Relaxed point defects in CsC2N5 (C2/c)

Each is one defect in a periodic cell, named by the atoms that it adds and removes. Nearby atoms may have rearranged, and its site needn't be the most stable one. Unless it was free, the lattice is the bulk crystal's, which may come from another functional.

One interstitial K atom (C16Cs8KN40, net moment 1 μB), relaxed in r2SCAN with the lattice free:
65
Lattice="7.4181 -5.066 -6.0685 -6.9261 16.1069 5.9056 1.3618 -0.1351 12.4991" pbc="T T T"
Cs 6.465 -3.852 -4.565
N 3.991 0.216 -1.701
N 4.506 1.436 -1.615
C 4.898 -1.996 -1.267
C 5.002 -0.588 -1.336
N 2.177 5.441 -1.258
N 2.25 0.321 1.222
N -1.334 4.386 1.179
C -0.469 7.751 1.234
N -0.371 8.902 1.181
C -0.571 6.343 1.302
N 2.621 -0.949 1.365
C 3.336 1.015 1.602
C 3.435 2.422 1.606
N 3.551 3.574 1.618
N -0.074 4.319 1.579
C 7.373 -4.48 1.726
N 0.44 5.539 1.667
N 3.864 -1.013 1.808
N 4.349 0.212 1.969
N 1.565 7.699 3.873
C 1.621 8.872 3.917
N 0.377 0.156 4.159
N 0.993 1.273 4.546
Cs 1.808 4.314 4.491
Cs -2.037 9.608 4.53
Cs 5.807 -0.841 4.654
N -2.127 12.96 4.693
N 2.471 -0.297 4.837
N 2.218 1.012 4.942
N -1.652 6.433 4.852
N -1.305 5.165 5.04
N -0.237 9.655 7.357
N -0.658 10.912 7.355
N 3.575 4.602 7.516
Cs -3.871 11.944 7.475
N 3.322 5.91 7.626
N 1.058 9.613 7.624
Cs -0.015 6.464 7.806
C -0.017 1.993 7.889
Cs 3.985 1.3 7.973
N 0.006 3.148 7.98
N 4.228 -2.088 8.598
C -5.619 15.298 10.246
N 1.441 5.413 10.491
N -1.633 7.542 10.546
C -1.61 8.696 10.637
N -2.662 10.886 10.557
N 1.925 6.638 10.654
C -1.583 10.104 10.732
N -2.194 12.118 10.742
N 2.243 2.051 10.837
C 2.357 3.203 10.851
C 2.455 4.61 10.859
N -0.478 10.818 11.012
N -0.899 12.075 11.01
N 3.167 6.574 11.099
K -4.275 13.396 12.223
N -0.32 5.519 13.492
N -5.892 15.911 13.876
N -2.617 9.406 13.979
C -2.932 11.488 14.192
N -2 10.522 14.369
C -2.755 12.847 14.457
Cs -4.684 14.852 16.963
